Relaxed point defects in MnAl4Fe2Ni (R-3m)

Each is one defect in a periodic cell, named by the atoms that it adds and removes. Nearby atoms may have rearranged, and its site needn't be the most stable one. Unless it was free, the lattice is the bulk crystal's, which may come from another functional.

One Mn vacancy (Al40Fe20Mn9Ni10, net moment 3.1 μB), relaxed in r2SCAN:
79
Lattice="4.1781 -4.8168 -6.8343 8.3561 7.0815 0.1014 8.3561 -2.2646 6.7328" pbc="T T T"
Al 8.395 -2.4 -5.87
Al 10.615 1.208 -5.874
Fe 6.326 -3.516 -5.136
Fe 8.411 0.031 -5.147
Al 8.376 -4.763 -4.211
Al 6.305 -1.206 -4.175
Al 10.447 -1.218 -4.178
Al 12.54 2.301 -4.214
Ni 4.194 -2.427 -3.476
Ni 8.377 -2.405 -3.403
Ni 6.267 1.132 -3.366
Ni 14.617 1.144 -3.405
Ni 10.457 1.15 -3.398
Al 6.291 -3.609 -2.635
Al 10.453 -3.593 -2.645
Al 4.191 -0.07 -2.619
Al 12.537 -0.056 -2.599
Al 8.371 -0.034 -2.601
Al 10.456 3.476 -2.552
Fe 12.538 -4.707 -1.766
Fe 8.419 -4.838 -1.666
Fe 2.137 -1.298 -1.697
Fe 14.626 -1.249 -1.666
Fe 6.283 -1.263 -1.648
Fe 10.443 -1.248 -1.649
Fe 8.342 2.329 -1.575
Fe 12.543 2.262 -1.623
Al 10.62 -6.023 -0.956
Al 4.199 -2.412 -0.99
Al 12.539 -2.38 -0.961
Al 8.377 -2.408 -0.94
Al 14.648 1.149 -0.92
Al 6.246 1.163 -0.89
Al 10.439 1.168 -0.914
Al 8.353 4.874 -0.766
Mn 6.267 -3.541 -0.051
Mn 10.473 -3.609 -0.031
Mn 14.601 -3.617 -0.029
Mn 4.108 -0.004 0.003
Mn 8.35 -0.002 0.003
Mn 12.54 0.002 -0.003
Mn 16.782 0.004 -0.003
Mn 6.289 3.617 0.029
Mn 10.417 3.609 0.031
Al 12.538 -4.874 0.766
Al 10.451 -1.168 0.914
Al 14.644 -1.163 0.89
Al 6.243 -1.149 0.92
Al 12.514 2.408 0.94
Al 8.351 2.38 0.961
Al 16.691 2.412 0.99
Al 10.27 6.023 0.956
Fe 8.348 -2.262 1.623
Fe 12.549 -2.329 1.575
Fe 10.447 1.248 1.649
Fe 14.607 1.263 1.648
Fe 6.265 1.249 1.666
Fe 18.753 1.298 1.697
Fe 12.471 4.838 1.666
Fe 8.352 4.707 1.766
Al 10.435 -3.476 2.552
Al 12.519 0.034 2.601
Al 8.353 0.056 2.599
Al 16.7 0.07 2.619
Al 10.438 3.593 2.645
Al 14.599 3.609 2.635
Ni 10.433 -1.15 3.398
Ni 6.274 -1.144 3.405
Ni 8.356 2.408 3.417
Ni 12.513 2.405 3.403
Ni 16.696 2.427 3.476
Al 8.351 -2.301 4.214
Al 10.443 1.218 4.178
Al 14.586 1.206 4.175
Al 12.515 4.763 4.211
Fe 12.479 -0.031 5.147
Fe 14.564 3.516 5.136
Al 10.276 -1.208 5.874
Al 12.495 2.4 5.87
